Relaxed structures from a DFT study of Re on Zr's site in free-standing monolayer 1T-ZrS2

They can include metastable forms and reference structures, such as a clean host or a free molecule. Learned potentials proposed many of the starting structures, and made any amorphous part.

A slab (ReS72Zr35, charge +2, net moment 1 μB), relaxed in r2SCAN+rVV10:
108
Lattice="22.0701 0 0 -11.035 19.1132 0 0 0 19" pbc="T T F"
S 1.794 1.037 7.977
S -1.859 7.404 8.037
S 1.85 7.404 8.043
S -3.699 10.607 8.029
S -0.005 10.608 8.008
S 3.694 10.615 8.036
S -5.552 13.802 8.037
S -1.851 13.806 8.009
S 1.85 13.812 8.023
S -3.697 17.014 8.046
S 0.005 17.006 8.041
S 5.434 1.047 8.139
S 16.637 1.024 8.146
S 9.179 1.074 8.072
S 12.883 1.066 8.074
S 0.039 4.19 8.123
S 3.623 4.181 8.138
S 7.326 4.228 8.114
S 11.031 4.242 8.091
S 14.733 4.231 8.096
S 18.43 4.197 8.091
S 5.52 7.411 8.068
S 9.191 7.43 8.088
S 12.876 7.433 8.085
S 16.555 7.412 8.071
S 7.364 10.624 8.068
S 11.033 10.644 8.092
S 14.698 10.631 8.07
S 5.535 13.824 8.066
S 9.206 13.897 8.142
S 12.851 13.864 8.089
S 3.703 16.996 8.069
S -7.387 17.051 8.123
S 20.367 0.949 8.199
S 7.395 17.013 8.188
S 11.006 17.164 8.199
Re 0.244 0.142 9.2
Zr -0.029 6.416 9.443
Zr 1.836 9.569 9.445
Zr 0.006 12.745 9.434
Zr -5.493 15.88 9.445
Zr -1.829 15.919 9.449
Zr 7.415 0.01 9.499
Zr 14.718 0.009 9.498
Zr 9.203 3.198 9.54
Zr 12.877 3.19 9.529
Zr 16.552 3.157 9.541
Zr 3.716 6.417 9.495
Zr 7.371 6.372 9.537
Zr 11.043 6.376 9.52
Zr 14.71 6.363 9.526
Zr 18.365 6.373 9.524
Zr -1.846 9.57 9.454
Zr 5.526 9.578 9.505
Zr 9.202 9.557 9.523
Zr 12.866 9.558 9.523
Zr 16.543 9.55 9.5
Zr -3.67 12.73 9.455
Zr 3.675 12.74 9.476
Zr 7.367 12.742 9.492
Zr 14.703 12.718 9.523
Zr 11.011 12.756 9.536
Zr 1.836 15.925 9.479
Zr 5.496 15.915 9.518
Zr 0.023 19.11 9.512
Zr -1.854 3.22 9.561
Zr 5.525 3.19 9.589
Zr -9.172 15.896 9.562
Zr 1.846 3.328 9.691
Zr 9.141 15.959 9.731
Zr -7.231 19.048 9.691
Zr 7.355 19.05 9.733
S 0.027 1.869 10.854
S -3.664 8.498 10.924
S -0.003 8.496 10.896
S 3.656 8.497 10.925
S 14.721 8.5 10.949
S -5.508 11.691 10.924
S -1.838 11.681 10.89
S 1.823 11.675 10.894
S 5.506 11.682 10.931
S -3.679 14.861 10.898
S -0.012 14.853 10.896
S 3.657 14.852 10.935
S -1.85 18.03 10.93
S 1.835 18.039 10.936
S -9.403 18.202 10.854
S 3.646 2.106 11.013
S 7.36 2.1 10.978
S 11.037 2.11 10.957
S 14.718 2.11 10.966
S 18.428 2.153 11.015
S -1.81 5.308 10.957
S 5.499 5.326 10.975
S 9.196 5.31 10.971
S 12.876 5.308 10.964
S 16.565 5.307 10.962
S 1.808 5.357 11.015
S 7.346 8.505 10.952
S 11.033 8.499 10.961
S 9.186 11.691 10.96
S 12.877 11.692 10.959
S 7.316 14.842 11.02
S -7.343 14.891 10.957
S 11.077 14.881 11.012
S -5.494 18.001 11.016
S 5.477 18.026 11.023
S 9.33 18.128 10.967

A slab (ReS72Zr35, net moment 3 μB), relaxed in r2SCAN+rVV10:
108
Lattice="22.0701 0 0 -11.035 19.1132 0 0 0 19" pbc="T T F"
S 1.733 1 8.071
S 20.337 0.999 8.073
S 5.488 1.051 8.058
S 9.188 1.056 8.062
S 12.883 1.057 8.062
S 16.584 1.05 8.059
S 0 4.226 8.055
S 3.655 4.226 8.056
S 7.349 4.243 8.056
S 11.035 4.245 8.058
S 14.722 4.242 8.055
S 18.417 4.225 8.056
S -1.833 7.424 8.061
S 1.835 7.424 8.062
S 5.51 7.429 8.062
S 9.194 7.435 8.06
S 12.876 7.435 8.058
S 16.56 7.429 8.059
S -3.677 10.62 8.065
S 0 10.617 8.067
S 3.679 10.62 8.067
S 7.357 10.628 8.064
S 11.035 10.629 8.059
S 14.713 10.628 8.062
S -5.523 13.813 8.066
S -1.841 13.805 8.069
S 1.842 13.805 8.07
S 5.524 13.813 8.068
S 9.203 13.836 8.063
S 12.867 13.835 8.061
S -7.375 16.999 8.058
S -3.689 16.989 8.066
S 0 16.988 8.068
S 3.69 16.989 8.067
S 7.376 17 8.061
S 11.034 17.11 8.075
Re 0 -0.001 9.495
Zr 3.625 0 9.495
Zr 7.338 0 9.5
Zr 11.035 0 9.501
Zr 14.732 0.001 9.5
Zr 18.443 0.001 9.499
Zr -1.812 3.141 9.496
Zr 1.813 3.143 9.494
Zr 5.501 3.176 9.487
Zr 9.191 3.182 9.494
Zr 12.879 3.182 9.495
Zr 16.567 3.178 9.486
Zr -3.668 6.355 9.494
Zr 0.001 6.355 9.503
Zr 3.671 6.355 9.497
Zr 7.352 6.367 9.495
Zr 11.036 6.371 9.496
Zr 14.719 6.369 9.493
Zr -5.517 9.557 9.499
Zr -1.84 9.551 9.504
Zr 1.839 9.551 9.504
Zr 5.518 9.557 9.502
Zr 9.196 9.561 9.498
Zr 12.875 9.563 9.496
Zr -3.684 12.745 9.506
Zr 0 12.742 9.508
Zr 3.684 12.745 9.508
Zr -7.366 12.759 9.501
Zr 7.367 12.758 9.501
Zr 11.034 12.759 9.492
Zr -5.533 15.938 9.508
Zr -1.844 15.93 9.508
Zr 1.844 15.931 9.509
Zr 5.532 15.937 9.509
Zr -9.222 15.971 9.499
Zr 9.22 15.973 9.503
S 0.001 2.001 10.918
S 3.659 2.113 10.934
S 7.344 2.124 10.933
S 11.035 2.126 10.935
S 14.727 2.125 10.933
S 18.411 2.114 10.936
S -1.833 5.278 10.933
S 1.832 5.277 10.934
S 5.511 5.299 10.932
S 9.194 5.307 10.934
S 12.878 5.308 10.933
S 16.559 5.299 10.93
S -3.678 8.483 10.935
S 0 8.482 10.94
S 3.678 8.484 10.938
S 7.358 8.493 10.937
S 11.036 8.497 10.935
S 14.713 8.493 10.935
S -5.526 11.684 10.938
S -1.842 11.677 10.943
S 1.842 11.677 10.944
S 5.527 11.685 10.941
S 9.202 11.69 10.937
S 12.869 11.69 10.936
S -7.381 14.888 10.938
S -3.688 14.871 10.944
S 0 14.868 10.945
S 3.688 14.871 10.945
S 7.381 14.888 10.941
S 11.036 14.888 10.94
S -9.302 18.113 10.921
S -5.55 18.062 10.937
S -1.848 18.057 10.939
S 1.848 18.057 10.94
S 5.549 18.063 10.939
S 9.303 18.114 10.922

A slab (ReS72Zr35, charge +1, net moment 2 μB), relaxed in r2SCAN+rVV10:
108
Lattice="22.0701 0 0 -11.035 19.1132 0 0 0 19" pbc="T T F"
S 0.001 10.608 8.048
S -5.529 13.809 8.04
S -1.843 13.807 8.038
S 1.845 13.807 8.039
S 5.53 13.808 8.042
S 9.21 13.813 8.032
S 12.859 13.814 8.032
S -7.371 17.024 8.027
S -3.69 17.007 8.049
S 3.69 17.007 8.049
S 7.37 17.022 8.025
S 1.691 1.007 8.118
S 20.378 1.011 8.115
S 5.475 1.068 8.07
S 9.183 1.069 8.078
S 12.888 1.069 8.078
S 16.595 1.069 8.068
S 0.001 4.191 8.106
S 3.643 4.214 8.105
S 7.345 4.24 8.098
S 11.036 4.246 8.101
S 14.726 4.24 8.098
S 18.425 4.214 8.105
S -1.837 7.408 8.07
S 1.839 7.407 8.071
S 5.514 7.417 8.085
S 9.196 7.429 8.095
S 12.874 7.428 8.094
S 16.556 7.417 8.083
S -3.683 10.61 8.053
S 3.684 10.61 8.056
S 7.365 10.617 8.071
S 11.035 10.625 8.08
S 14.705 10.617 8.068
S 0.001 17.004 8.05
S 11.034 17.145 8.052
Zr 9.207 15.93 9.413
Zr 12.863 15.934 9.419
Zr 3.664 0.005 9.486
Zr 7.353 -0.001 9.508
Zr 11.034 0.001 9.504
Zr 14.715 -0.001 9.507
Zr 18.402 0.005 9.48
Zr 5.51 3.188 9.536
Zr 9.194 3.185 9.535
Zr 12.877 3.185 9.536
Zr 16.561 3.191 9.537
Zr -3.677 6.366 9.518
Zr 0 6.367 9.505
Zr 3.678 6.366 9.522
Zr 7.357 6.37 9.534
Zr 11.035 6.37 9.541
Zr 14.713 6.371 9.533
Zr -5.517 9.556 9.504
Zr -1.839 9.556 9.491
Zr 1.839 9.556 9.493
Zr 5.517 9.556 9.506
Zr 9.196 9.557 9.524
Zr 12.875 9.557 9.522
Zr -7.354 12.747 9.487
Zr -3.678 12.744 9.477
Zr 0 12.743 9.474
Zr 3.677 12.743 9.48
Zr 7.354 12.745 9.492
Zr 11.037 12.743 9.509
Zr -5.525 15.928 9.472
Zr -1.842 15.928 9.476
Zr 1.842 15.928 9.477
Zr 5.525 15.927 9.471
Re 11.028 19.102 9.516
Zr -1.826 3.176 9.579
Zr 1.828 3.175 9.578
S -3.672 8.496 10.942
S -0.001 8.488 10.934
S 3.671 8.496 10.944
S -5.522 11.698 10.926
S -1.84 11.686 10.918
S 1.839 11.686 10.919
S 5.522 11.698 10.93
S 9.197 11.708 10.943
S 12.875 11.708 10.941
S -7.394 14.903 10.9
S -3.693 14.875 10.912
S 0 14.869 10.912
S 3.693 14.875 10.913
S 7.396 14.905 10.9
S 11.033 14.93 10.897
S -5.569 18.049 10.928
S -1.852 18.045 10.934
S 1.853 18.045 10.934
S -9.337 18.105 10.883
S 5.572 18.051 10.927
S 9.339 18.106 10.885
S -0.002 1.968 10.951
S 3.664 2.084 10.969
S 7.343 2.107 10.961
S 11.035 2.109 10.962
S 14.728 2.107 10.961
S 18.408 2.08 10.968
S -1.826 5.295 10.973
S 1.825 5.293 10.974
S 5.505 5.303 10.97
S 9.191 5.306 10.975
S 12.88 5.306 10.974
S 16.566 5.304 10.969
S 7.351 8.503 10.959
S 11.036 8.506 10.966
S 14.72 8.504 10.958

A slab (ReS72Zr35, charge +2, net moment 1 μB), relaxed in HSE06:
108
Lattice="22.0655 0 0 -11.0328 19.1093 0 0 0 19" pbc="T T F"
S 1.777 1.028 7.969
S -0.005 10.607 8.035
S -1.849 13.802 8.036
S 1.85 13.808 8.049
S 9.178 1.074 8.096
S 12.88 1.066 8.096
S 0.043 4.195 8.147
S 7.322 4.227 8.141
S 11.027 4.242 8.116
S 14.729 4.233 8.118
S 18.424 4.201 8.109
S -1.86 7.407 8.061
S 1.85 7.406 8.068
S 5.52 7.411 8.093
S 9.188 7.428 8.115
S 12.872 7.432 8.112
S 16.551 7.413 8.097
S -3.698 10.605 8.057
S 3.694 10.613 8.062
S 7.363 10.621 8.093
S 11.031 10.639 8.118
S 14.695 10.627 8.097
S -5.548 13.796 8.062
S 5.534 13.821 8.089
S 12.851 13.855 8.109
S -7.378 17.049 8.148
S -3.694 17.009 8.07
S 0.006 17.002 8.065
S 3.703 16.992 8.091
S 5.429 1.043 8.167
S 16.632 1.025 8.163
S 20.362 0.953 8.207
S 3.618 4.181 8.166
S 9.204 13.892 8.163
S 7.392 17.007 8.206
S 11.007 17.159 8.209
Re 0.247 0.143 9.19
Zr 7.419 0.009 9.514
Zr 14.718 0.008 9.511
Zr 12.874 3.189 9.544
Zr -0.032 6.421 9.461
Zr 3.717 6.42 9.511
Zr 11.04 6.374 9.539
Zr 14.706 6.361 9.544
Zr 18.359 6.374 9.541
Zr 16.539 9.548 9.523
Zr -1.845 9.57 9.475
Zr 1.837 9.57 9.466
Zr 5.526 9.579 9.525
Zr 9.199 9.554 9.542
Zr 12.862 9.555 9.543
Zr -3.667 12.726 9.476
Zr 0.008 12.744 9.455
Zr 3.675 12.739 9.493
Zr 7.365 12.741 9.509
Zr 14.7 12.711 9.541
Zr -5.487 15.871 9.462
Zr -1.827 15.915 9.468
Zr 1.837 15.923 9.495
Zr 5.495 15.912 9.535
Zr 0.026 19.105 9.528
Zr -1.857 3.226 9.567
Zr 5.522 3.188 9.608
Zr 9.201 3.197 9.559
Zr 16.548 3.156 9.553
Zr 7.37 6.37 9.558
Zr 11.007 12.754 9.553
Zr -9.166 15.886 9.569
Zr 1.842 3.343 9.716
Zr 9.137 15.957 9.738
Zr -7.217 19.033 9.716
Zr 7.357 19.045 9.738
S 0.026 1.859 10.845
S -9.411 18.202 10.844
S -3.663 8.495 10.937
S -0.003 8.496 10.908
S 3.656 8.496 10.937
S -5.507 11.689 10.938
S -1.836 11.679 10.903
S 1.825 11.674 10.906
S 5.506 11.682 10.942
S -3.677 14.858 10.91
S -0.01 14.852 10.908
S 3.657 14.85 10.945
S -1.848 18.028 10.94
S 1.838 18.037 10.944
S 9.344 18.134 10.948
S 3.637 2.1 11.017
S 7.357 2.098 10.987
S 11.035 2.11 10.966
S 14.716 2.109 10.972
S 18.426 2.153 11.015
S -1.81 5.306 10.963
S 5.495 5.324 10.986
S 9.193 5.308 10.983
S 12.874 5.305 10.975
S 16.562 5.304 10.97
S 1.807 5.363 11.03
S 7.344 8.503 10.964
S 11.031 8.497 10.974
S 14.717 8.497 10.961
S 9.184 11.69 10.97
S 12.874 11.691 10.97
S 7.317 14.841 11.027
S -7.343 14.888 10.965
S 11.076 14.881 11.014
S -5.486 17.993 11.031
S 5.48 18.025 11.027

A slab (ReS72Zr35, charge +1, net moment 2 μB), relaxed in HSE06:
108
Lattice="22.0655 0 0 -11.0328 19.1093 0 0 0 19" pbc="T T F"
S 5.503 1.092 8.029
S 16.563 1.091 8.029
S -7.374 16.995 8.008
S -3.685 17 8.048
S 3.686 17 8.048
S 7.375 16.995 8.008
S 1.655 1.009 8.132
S 20.411 1.009 8.131
S 9.181 1.074 8.072
S 12.885 1.074 8.072
S 0.001 4.222 8.13
S 3.643 4.231 8.117
S 18.422 4.231 8.116
S 7.345 4.253 8.104
S 11.033 4.256 8.109
S 14.72 4.253 8.104
S -1.828 7.413 8.121
S 1.829 7.413 8.121
S 5.509 7.422 8.117
S 9.195 7.434 8.123
S 12.87 7.434 8.123
S 16.557 7.422 8.116
S -3.677 10.603 8.097
S 0 10.601 8.097
S 3.678 10.603 8.097
S 7.363 10.611 8.108
S 11.033 10.619 8.121
S 14.703 10.611 8.107
S -5.527 13.794 8.064
S -1.841 13.793 8.063
S 1.841 13.793 8.063
S 5.528 13.793 8.064
S 9.212 13.783 8.053
S 12.853 13.783 8.053
S 0 16.995 8.051
S 11.032 17.135 8.083
Zr 3.688 0.04 9.364
Zr 18.378 0.039 9.364
Zr 9.209 15.898 9.396
Zr 12.857 15.898 9.395
Zr 11.033 0.005 9.483
Zr 5.508 3.206 9.535
Zr 9.191 3.186 9.53
Zr 12.875 3.186 9.529
Zr 16.558 3.206 9.535
Zr -3.665 6.366 9.545
Zr 3.666 6.366 9.546
Zr 7.356 6.373 9.547
Zr 14.71 6.373 9.547
Zr -5.511 9.552 9.535
Zr -1.837 9.553 9.539
Zr 1.837 9.553 9.539
Zr 5.511 9.551 9.536
Zr -7.343 12.739 9.515
Zr -3.676 12.743 9.502
Zr 0 12.738 9.507
Zr 3.676 12.743 9.502
Zr 7.343 12.739 9.516
Zr 11.033 12.724 9.549
Zr -5.525 15.933 9.468
Zr -1.841 15.921 9.474
Zr 1.841 15.921 9.473
Zr 5.525 15.933 9.467
Zr -3.673 19.103 9.504
Zr 3.673 19.103 9.504
Zr -1.821 3.16 9.563
Zr 1.822 3.16 9.565
Zr 0 6.358 9.568
Zr 11.033 6.367 9.559
Zr 9.191 9.551 9.557
Zr 12.874 9.551 9.557
Re 11.032 19.037 9.635
S 3.673 2.059 10.924
S 7.34 2.105 10.942
S 11.033 2.106 10.944
S 14.726 2.105 10.942
S 18.393 2.059 10.924
S -5.519 11.7 10.95
S -1.842 11.694 10.946
S 1.842 11.694 10.946
S -7.396 14.915 10.895
S -3.695 14.886 10.91
S 0 14.88 10.914
S 3.695 14.886 10.91
S 7.396 14.915 10.896
S 11.033 14.935 10.897
S -1.85 18.048 10.917
S 1.85 18.048 10.917
S -9.301 18.116 10.865
S -5.589 18.068 10.878
S 5.589 18.068 10.878
S 9.301 18.117 10.866
S -0.001 1.976 10.971
S -1.835 5.275 10.991
S 1.835 5.275 10.992
S 5.507 5.294 10.976
S 9.188 5.297 10.977
S 12.878 5.297 10.976
S 16.559 5.294 10.975
S -3.676 8.491 10.972
S 0 8.493 10.978
S 3.676 8.491 10.973
S 7.348 8.496 10.979
S 11.033 8.497 10.988
S 14.718 8.496 10.979
S 5.519 11.7 10.95
S 9.19 11.705 10.967
S 12.876 11.705 10.967

A slab (ReS72Zr35, net moment 3 μB), relaxed in HSE06:
108
Lattice="22.0655 0 0 -11.0328 19.1093 0 0 0 19" pbc="T T F"
S 1.738 1.003 8.092
S 20.33 1.004 8.089
S 5.486 1.053 8.074
S 9.184 1.057 8.068
S 12.879 1.058 8.065
S 16.579 1.053 8.065
S 0.002 4.226 8.073
S 3.654 4.225 8.073
S 7.345 4.241 8.067
S 11.031 4.244 8.064
S 14.718 4.242 8.061
S 18.413 4.226 8.067
S -1.832 7.421 8.07
S 1.833 7.42 8.071
S 5.508 7.426 8.067
S 9.191 7.432 8.063
S 12.873 7.433 8.063
S 16.558 7.427 8.066
S -3.677 10.617 8.066
S 0 10.613 8.065
S 3.677 10.616 8.064
S 7.355 10.625 8.063
S 11.033 10.626 8.061
S 14.71 10.627 8.066
S -5.523 13.812 8.07
S -1.842 13.804 8.065
S 1.841 13.803 8.063
S 5.523 13.812 8.065
S 9.202 13.832 8.065
S 12.866 13.834 8.068
S -7.373 16.998 8.073
S -3.69 16.988 8.072
S -0.001 16.986 8.065
S 3.689 16.988 8.066
S 7.375 16.997 8.067
S 11.034 17.105 8.089
Re 0.001 -0.002 9.501
Zr 3.628 0 9.508
Zr 7.337 0.001 9.503
Zr 11.033 0 9.496
Zr 14.728 0.001 9.495
Zr 18.435 0.002 9.5
Zr -1.814 3.143 9.505
Zr 1.813 3.145 9.508
Zr 5.501 3.176 9.496
Zr 9.189 3.182 9.495
Zr 12.875 3.182 9.493
Zr 16.562 3.179 9.486
Zr -3.668 6.355 9.497
Zr 0.001 6.355 9.511
Zr 3.67 6.356 9.501
Zr 7.35 6.367 9.495
Zr 11.033 6.37 9.493
Zr 14.715 6.368 9.492
Zr -5.516 9.555 9.495
Zr -1.839 9.55 9.499
Zr 1.839 9.55 9.498
Zr 5.516 9.556 9.495
Zr 9.194 9.559 9.491
Zr 12.872 9.561 9.492
Zr -3.682 12.743 9.498
Zr 0 12.74 9.494
Zr 3.682 12.743 9.495
Zr -7.363 12.755 9.498
Zr 7.364 12.755 9.492
Zr 11.032 12.755 9.488
Zr -5.53 15.934 9.509
Zr -1.843 15.927 9.499
Zr 1.843 15.928 9.496
Zr 5.529 15.933 9.502
Zr -9.219 15.965 9.505
Zr 9.216 15.967 9.503
S -0.001 2.005 10.919
S 3.662 2.114 10.939
S 7.346 2.123 10.93
S 11.034 2.124 10.926
S 14.721 2.123 10.923
S 18.402 2.114 10.931
S -1.834 5.281 10.933
S 1.833 5.282 10.936
S 5.512 5.302 10.929
S 9.192 5.307 10.926
S 12.874 5.307 10.924
S 16.554 5.299 10.924
S -3.677 8.485 10.926
S 0 8.487 10.932
S 3.677 8.487 10.927
S 7.356 8.495 10.925
S 11.033 8.496 10.923
S 14.71 8.493 10.924
S -5.523 11.683 10.927
S -1.84 11.678 10.926
S 1.841 11.678 10.925
S 5.523 11.684 10.923
S 9.198 11.687 10.923
S 12.867 11.687 10.925
S -7.376 14.882 10.933
S -3.683 14.866 10.932
S 0.001 14.865 10.926
S 3.685 14.867 10.927
S 7.375 14.882 10.928
S 11.032 14.88 10.933
S -9.298 18.106 10.92
S -5.544 18.056 10.936
S -1.845 18.051 10.928
S 1.847 18.051 10.925
S 5.543 18.056 10.928
S 9.295 18.107 10.915

A slab (ReS72Zr35, charge -1, net moment 2 μB), relaxed in r2SCAN+rVV10:
108
Lattice="22.0701 0 0 -11.035 19.1132 0 0 0 19" pbc="T T F"
S 16.577 1.042 8.036
S 20.331 0.966 8.021
S 14.727 4.238 8.045
S 12.88 7.436 8.05
S 11.034 10.635 8.045
S 9.191 13.833 8.035
S 7.355 16.988 8.018
S 11.001 17.122 8.019
S 1.739 1.003 8.092
S 5.485 1.056 8.083
S 9.185 1.06 8.069
S 12.878 1.057 8.057
S 0.022 4.203 8.069
S 3.657 4.221 8.083
S 7.351 4.244 8.069
S 11.038 4.245 8.061
S 18.439 4.208 8.058
S -1.819 7.411 8.073
S 1.831 7.41 8.078
S 5.51 7.424 8.068
S 9.196 7.436 8.06
S 16.573 7.426 8.06
S -3.673 10.622 8.069
S -0.007 10.608 8.071
S 3.673 10.611 8.062
S 7.355 10.624 8.056
S 14.718 10.64 8.06
S -5.527 13.833 8.074
S -1.852 13.804 8.072
S 1.831 13.8 8.061
S 5.514 13.805 8.051
S 12.864 13.865 8.058
S -7.385 17.031 8.07
S -3.703 16.994 8.08
S -0.009 16.988 8.063
S 3.677 16.986 8.052
Re 0.003 -0.002 9.5
Zr 3.606 0.008 9.539
Zr 7.329 0 9.512
Zr 11.035 0 9.5
Zr 14.741 0 9.489
Zr -1.742 3.017 9.499
Zr 1.81 3.119 9.539
Zr 5.499 3.175 9.51
Zr 9.195 3.185 9.502
Zr 12.894 3.182 9.494
Zr 16.603 3.17 9.458
Zr -3.643 6.31 9.497
Zr -0.011 6.318 9.539
Zr 3.664 6.348 9.51
Zr 7.355 6.371 9.501
Zr 11.045 6.377 9.492
Zr 14.737 6.369 9.477
Zr -1.849 9.535 9.519
Zr 1.832 9.538 9.504
Zr -5.518 9.558 9.497
Zr 5.517 9.556 9.499
Zr 9.203 9.574 9.493
Zr 12.884 9.579 9.476
Zr -3.703 12.745 9.52
Zr -0.01 12.736 9.506
Zr 3.68 12.742 9.497
Zr -7.393 12.807 9.499
Zr 7.372 12.764 9.488
Zr 11.047 12.795 9.458
Zr -5.569 15.945 9.54
Zr -1.86 15.931 9.506
Zr 1.839 15.929 9.498
Zr 5.534 15.937 9.489
Zr 9.223 15.993 9.461
Zr -9.295 16.098 9.499
Zr 7.428 19.106 9.462
S 7.357 2.128 10.949
S 11.044 2.125 10.937
S 14.738 2.12 10.92
S 18.42 2.084 10.928
S -1.829 5.249 10.939
S 5.521 5.308 10.948
S 9.204 5.314 10.938
S 12.888 5.31 10.926
S 16.562 5.281 10.924
S -3.683 8.474 10.936
S 3.68 8.489 10.942
S 7.363 8.502 10.936
S 11.043 8.506 10.926
S 14.709 8.492 10.926
S -5.538 11.687 10.936
S -1.846 11.676 10.947
S 1.839 11.676 10.938
S 5.524 11.688 10.93
S 9.205 11.703 10.919
S 12.854 11.702 10.924
S -7.404 14.904 10.94
S -0.003 14.867 10.939
S 3.684 14.869 10.931
S 7.378 14.891 10.916
S 11.014 14.91 10.929
S -1.843 18.056 10.944
S 1.85 18.053 10.932
S 5.551 18.057 10.917
S 9.299 18.109 10.906
S 0.033 1.991 10.978
S 3.68 2.125 10.982
S 1.843 5.28 10.963
S 0.001 8.478 10.952
S -3.692 14.874 10.953
S -9.294 18.146 10.981
S -5.542 18.07 10.965

A slab (ReS72Zr35, charge -1, net moment 2 μB), relaxed in HSE06:
108
Lattice="22.0655 0 0 -11.0328 19.1093 0 0 0 19" pbc="T T F"
S 16.566 1.038 8.032
S 20.315 0.954 8.019
S 14.728 4.236 8.04
S 12.882 7.438 8.042
S 11.032 10.637 8.04
S 9.182 13.828 8.031
S 7.337 16.976 8.02
S 10.982 17.112 8.014
S 1.753 1.009 8.107
S 5.491 1.06 8.092
S 9.186 1.059 8.071
S 12.873 1.054 8.056
S 0.032 4.195 8.089
S 3.663 4.224 8.091
S 7.356 4.247 8.067
S 11.04 4.245 8.055
S 18.448 4.2 8.064
S -1.813 7.408 8.086
S 1.828 7.407 8.091
S 5.51 7.426 8.07
S 9.196 7.438 8.055
S 16.578 7.426 8.063
S -3.669 10.621 8.083
S -0.011 10.603 8.087
S 3.666 10.607 8.071
S 7.35 10.621 8.055
S 14.72 10.645 8.063
S -5.524 13.836 8.087
S -1.855 13.798 8.087
S 1.824 13.793 8.072
S 5.503 13.798 8.057
S 12.861 13.877 8.065
S -7.384 17.04 8.089
S -3.704 16.989 8.092
S -0.013 16.981 8.071
S 3.668 16.977 8.057
Zr 16.606 3.167 9.444
Zr 11.046 12.8 9.443
Zr 9.207 15.984 9.45
Zr 7.414 19.091 9.449
Zr 3.62 0.018 9.55
Zr 7.335 0.001 9.511
Zr 11.033 0 9.496
Zr 14.733 -0.001 9.483
Zr -1.715 2.97 9.499
Zr 1.825 3.124 9.549
Zr 5.513 3.183 9.505
Zr 9.201 3.187 9.493
Zr 12.896 3.183 9.482
Zr -3.634 6.293 9.497
Zr -0.013 6.312 9.55
Zr 3.668 6.35 9.509
Zr 7.36 6.375 9.493
Zr 11.048 6.379 9.477
Zr 14.74 6.369 9.461
Zr -1.852 9.529 9.53
Zr 1.828 9.533 9.51
Zr -5.517 9.556 9.496
Zr 5.516 9.555 9.496
Zr 9.205 9.577 9.482
Zr 12.885 9.582 9.461
Zr -3.707 12.741 9.53
Zr -0.015 12.731 9.514
Zr 3.673 12.734 9.499
Zr -7.401 12.819 9.497
Zr 7.365 12.759 9.482
Zr -1.863 15.926 9.51
Zr 1.832 15.923 9.5
Zr 5.52 15.926 9.491
Zr -9.321 16.146 9.499
Re -11.028 19.102 9.501
Zr -5.574 15.942 9.552
S 7.366 2.133 10.937
S 11.047 2.128 10.921
S 14.736 2.121 10.902
S 18.416 2.071 10.908
S -1.829 5.235 10.93
S 5.53 5.313 10.936
S 9.209 5.317 10.919
S 12.888 5.312 10.904
S 16.556 5.275 10.906
S -3.687 8.466 10.929
S 3.683 8.488 10.936
S 7.366 8.502 10.921
S 11.043 8.506 10.904
S 14.702 8.488 10.909
S -5.545 11.684 10.929
S -1.849 11.672 10.949
S 1.836 11.671 10.937
S 5.523 11.683 10.922
S 9.205 11.702 10.901
S 12.846 11.701 10.907
S -7.414 14.909 10.931
S -0.007 14.864 10.937
S 3.676 14.861 10.926
S 7.369 14.884 10.904
S 11.002 14.915 10.907
S 5.541 18.049 10.905
S -1.839 18.055 10.937
S 1.847 18.05 10.923
S 9.281 18.096 10.892
S 0.049 1.995 10.981
S 3.696 2.135 10.977
S 1.851 5.283 10.963
S 0 8.474 10.953
S -3.693 14.872 10.954
S -5.531 18.071 10.964
S -9.276 18.154 10.986
